Relaxed structures: Cu3Au(111) on LiNbO3(11−20) (lithium niobate structure)

The metal film is strained to fit the substrate, and the learned potential PET-MAD placed it. DFT then relaxed the substrate's upper half and the film's two nearest planes, with the rest of the film rigid.

The substrate's slab alone (24 Li, 24 Nb and 72 O atoms), relaxed in r2SCAN+rVV10:
120
Lattice="0.5151 5.4546 0 -22.485 0 0 0 0 28.9235" pbc="T T F"
O -19.623 1.416 5.5
O -12.128 1.416 5.5
O -4.633 1.416 5.5
O -16.111 5.095 5.59
O -8.616 5.095 5.59
O -1.121 5.095 5.59
O -21.806 3.083 5.725
O -14.311 3.083 5.725
O -6.816 3.083 5.725
Li -18.492 0.106 6.216
Li -10.997 0.106 6.216
Li -3.502 0.106 6.216
Li -22.347 0.466 6.167
Li -14.852 0.466 6.167
Li -7.357 0.466 6.167
Nb -20.007 2.871 6.416
Nb -12.512 2.871 6.416
Nb -5.017 2.871 6.416
O -18.064 3.46 6.51
Nb -16.078 3.549 6.498
O -10.569 3.46 6.51
Nb -8.583 3.549 6.498
O -3.074 3.46 6.51
Nb -1.088 3.549 6.498
O -20.3 4.953 7.259
O -12.805 4.953 7.259
O -5.31 4.953 7.259
O -15.871 1.581 7.388
O -8.376 1.581 7.388
O -0.881 1.581 7.388
O -20.409 2.232 8.112
O -12.914 2.232 8.112
O -5.418 2.232 8.112
O -15.577 4.25 8.132
O -8.082 4.25 8.132
O -0.587 4.25 8.132
O -18.355 0.577 8.302
O -10.86 0.577 8.302
O -3.365 0.577 8.302
Nb -20.369 0.254 8.887
Nb -12.874 0.254 8.887
Nb -5.379 0.254 8.887
Nb -16.567 0.672 8.903
Nb -9.072 0.672 8.903
Nb -1.577 0.672 8.903
Li -22.136 2.773 9.07
Li -14.641 2.773 9.07
Li -7.146 2.773 9.07
Li -18.587 2.664 9.195
Li -11.092 2.664 9.195
Li -3.597 2.664 9.195
O -22.077 0.601 9.646
O -14.582 0.601 9.646
O -7.087 0.601 9.646
O -16.722 2.273 9.889
O -9.227 2.273 9.889
O -1.732 2.273 9.889
O -19.308 4.294 9.973
O -11.813 4.294 9.973
O -4.318 4.294 9.973
O -19.589 1.546 10.588
O -12.094 1.546 10.588
O -4.599 1.546 10.588
O -16.503 5.003 10.607
O -9.008 5.003 10.607
O -1.513 5.003 10.607
O -21.793 3.346 10.934
O -14.298 3.346 10.934
O -6.803 3.346 10.934
Li -18.341 5.379 11.334
Li -10.846 5.379 11.334
Li -3.351 5.379 11.334
Li -22.357 0.057 11.469
Li -14.862 0.057 11.469
Li -7.367 0.057 11.469
Nb -16.3 3.413 11.612
Nb -8.805 3.413 11.612
Nb -1.31 3.413 11.612
Nb -20.085 2.976 11.676
Nb -12.59 2.976 11.676
Nb -5.095 2.976 11.676
O -18.089 3.301 12.232
O -10.594 3.301 12.232
O -3.099 3.301 12.232
O -15.83 1.534 12.389
O -8.335 1.534 12.389
O -0.84 1.534 12.389
O -20.122 4.967 12.44
O -12.627 4.967 12.44
O -5.132 4.967 12.44
O -15.631 4.336 13.12
O -8.136 4.336 13.12
O -0.641 4.336 13.12
O -20.555 2.238 13.311
O -13.06 2.238 13.311
O -5.565 2.238 13.311
O -18.303 0.769 14.043
Nb -16.324 0.846 14.03
O -10.808 0.769 14.043
Nb -8.829 0.846 14.03
O -3.313 0.769 14.043
Nb -1.334 0.846 14.03
Nb -20.252 0.163 14.135
Nb -12.757 0.163 14.135
Nb -5.262 0.163 14.135
Li -18.196 2.86 14.345
Li -10.701 2.86 14.345
Li -3.206 2.86 14.345
Li -22.084 3.284 14.377
Li -14.589 3.284 14.377
Li -7.095 3.284 14.377
O -22.073 0.298 14.804
O -14.578 0.298 14.804
O -7.083 0.298 14.804
O -16.314 2.392 14.941
O -8.819 2.392 14.941
O -1.324 2.392 14.941
O -19.317 4.176 15.057
O -11.822 4.176 15.057
O -4.327 4.176 15.057

The strained film alone (20 Au and 60 Cu atoms), relaxed in r2SCAN+rVV10:
80
Lattice="0.5151 5.4546 0 -22.485 0 0 0 0 28.9235" pbc="T T F"
Au -12.958 0.762 17.11
Au -21.849 1.853 17.11
Au -8.255 2.944 17.11
Au -17.146 4.035 17.11
Au -3.552 5.126 17.11
Cu -19.792 0.156 17.2
Cu -8.481 0.207 17.201
Cu -1.753 0.851 17.195
Cu -6.198 1.247 17.2
Cu -17.372 1.298 17.201
Cu -10.644 1.942 17.195
Cu -15.089 2.338 17.2
Cu -3.778 2.389 17.201
Cu -19.535 3.033 17.195
Cu -1.495 3.428 17.2
Cu -12.669 3.48 17.201
Cu -5.941 4.123 17.195
Cu -10.386 4.519 17.2
Cu -21.559 4.571 17.201
Cu -14.832 5.214 17.195
Cu -21.3 0.444 19.271
Au -10.058 0.44 19.263
Cu -14.483 0.981 19.273
Cu -3.261 0.976 19.273
Au -18.949 1.531 19.263
Cu -7.706 1.535 19.271
Cu -12.152 2.067 19.273
Cu -0.889 2.072 19.273
Cu -16.597 2.626 19.271
Au -5.355 2.622 19.263
Cu -21.043 3.158 19.273
Cu -9.78 3.163 19.273
Au -14.246 3.712 19.263
Cu -3.003 3.717 19.271
Cu -7.449 4.249 19.273
Cu -18.671 4.254 19.273
Cu -11.894 4.808 19.271
Au -0.652 4.803 19.263
Cu -16.34 5.34 19.273
Cu -5.077 5.345 19.273
Cu -18.363 0.103 21.374
Au -7.121 0.103 21.374
Cu -11.566 0.648 21.374
Cu -0.324 0.648 21.374
Au -16.012 1.194 21.374
Cu -4.769 1.194 21.374
Cu -20.457 1.739 21.374
Cu -9.215 1.739 21.374
Cu -13.66 2.285 21.374
Au -2.418 2.285 21.374
Cu -18.106 2.83 21.374
Cu -6.863 2.83 21.374
Au -11.309 3.376 21.374
Cu -0.066 3.376 21.374
Cu -15.754 3.921 21.374
Cu -4.512 3.921 21.374
Au -20.2 4.467 21.374
Cu -8.957 4.467 21.374
Cu -13.403 5.012 21.374
Cu -2.16 5.012 21.374
Cu -19.845 0.285 23.519
Cu -8.603 0.285 23.519
Au -13.048 0.83 23.519
Cu -1.806 0.83 23.519
Cu -17.494 1.376 23.519
Cu -6.251 1.376 23.519
Au -21.939 1.921 23.519
Cu -10.697 1.921 23.519
Cu -15.142 2.467 23.519
Cu -3.9 2.467 23.519
Cu -19.588 3.012 23.519
Au -8.345 3.012 23.519
Cu -12.791 3.558 23.519
Cu -1.548 3.558 23.519
Au -17.236 4.103 23.519
Cu -5.994 4.103 23.519
Cu -21.682 4.649 23.519
Cu -10.439 4.648 23.519
Cu -14.885 5.194 23.519
Au -3.642 5.194 23.519
